Relaxed structures: CsRbAs3

In CsRbAs3, a fraction x of the Rb atoms was replaced by K. Every composition used one cell of 10 atoms with 2 of these sites, and the atoms and the lattice relaxed.

CsRbAs3 (Fmmm), relaxed in PBEsol (VASP):
{"group": "Fmmm", "cell": {"a": 9.054, "b": 10.204, "c": 15.945}, "sites": [["As", "8i", 0, 0, 0.35], ["As", "16n", 0.2299, 0, 0.4248], ["Cs", "8f", 0.25, 0.25, 0.25], ["Rb", "8h", 0, 0.2414, 0]]}

CsRbAs3 (Fmmm), relaxed in r2SCAN+D4 (VASP):
{"group": "Fmmm", "cell": {"a": 9.086, "b": 10.29, "c": 16.094}, "sites": [["As", "8i", 0, 0, 0.352], ["As", "16n", 0.2284, 0, 0.4258], ["Cs", "8f", 0.25, 0.25, 0.25], ["Rb", "8h", 0, 0.2382, 0]]}

CsRbAs3 (Fmmm), relaxed in LDA (SIESTA):
{"group": "Fmmm", "cell": {"a": 8.717, "b": 10.137, "c": 15.65}, "sites": [["As", "8i", 0, 0, 0.347], ["As", "16n", 0.2409, 0, 0.4229], ["Cs", "8f", 0.25, 0.25, 0.25], ["Rb", "8h", 0, 0.2458, 0]]}

Cs2KRbAs6 (Fmm2), relaxed in PBEsol (VASP):
{"group": "Fmm2", "cell": {"a": 8.868, "b": 16.042, "c": 10.126}, "sites": [["As", "8c", 0, 0.1484, 0.4972], ["As", "16e", 0.2355, 0.0748, 0.5005], ["Cs", "8b", 0.25, 0.25, 0.2481], ["K", "4a", 0, 0, 0.2496], ["Rb", "4a", 0, 0, 0.7576]]}

Cs2KRbAs6 (Fmm2), relaxed in r2SCAN (VASP):
{"group": "Fmm2", "cell": {"a": 8.998, "b": 16.306, "c": 10.222}, "sites": [["As", "8c", 0, 0.1456, 0.4971], ["As", "16e", 0.2314, 0.0733, 0.5004], ["Cs", "8b", 0.25, 0.25, 0.2481], ["K", "4a", 0, 0, 0.2464], ["Rb", "4a", 0, 0, 0.7615]]}

Cs2KRbAs6 (Fmm2), relaxed in r2SCAN+D4 (VASP):
{"group": "Fmm2", "cell": {"a": 8.898, "b": 16.21, "c": 10.188}, "sites": [["As", "8c", 0, 0.1461, 0.4971], ["As", "16e", 0.234, 0.0737, 0.5006], ["Cs", "8b", 0.25, 0.25, 0.2481], ["K", "4a", 0, 0, 0.2466], ["Rb", "4a", 0, 0, 0.7606]]}

Cs2KRbAs6 (Fmm2), relaxed in LDA (SIESTA):
{"group": "Fmm2", "cell": {"a": 8.478, "b": 15.759, "c": 10.067}, "sites": [["As", "8c", 0, 0.1508, 0.4965], ["As", "16e", 0.2491, 0.0766, 0.5012], ["Cs", "8b", 0.25, 0.25, 0.2479], ["K", "4a", 0, 0, 0.255], ["Rb", "4a", 0, 0, 0.7516]]}

CsKAs3 (Fmmm), relaxed in HSE06 (VASP):
{"group": "Fmmm", "cell": {"a": 8.902, "b": 10.14, "c": 16.426}, "sites": [["As", "8i", 0, 0, 0.3564], ["As", "16n", 0.2332, 0, 0.4275], ["Cs", "8f", 0.25, 0.25, 0.25], ["K", "8h", 0, 0.2461, 0]]}

CsKAs3 (Fmmm), relaxed in r2SCAN+D4 (VASP):
{"group": "Fmmm", "cell": {"a": 8.68, "b": 10.059, "c": 16.343}, "sites": [["As", "8i", 0, 0, 0.3559], ["As", "16n", 0.2408, 0, 0.4269], ["Cs", "8f", 0.25, 0.25, 0.25], ["K", "8h", 0, 0.2472, 0]]}

CsKAs3 (Fmmm), relaxed in LDA (SIESTA):
{"group": "Fmmm", "cell": {"a": 8.228, "b": 9.94, "c": 15.884}, "sites": [["As", "8i", 0, 0, 0.3521], ["As", "16n", 0.2409, 0, 0.0759], ["Cs", "8f", 0.25, 0.25, 0.25], ["K", "8h", 0, 0.2427, 0.5]]}
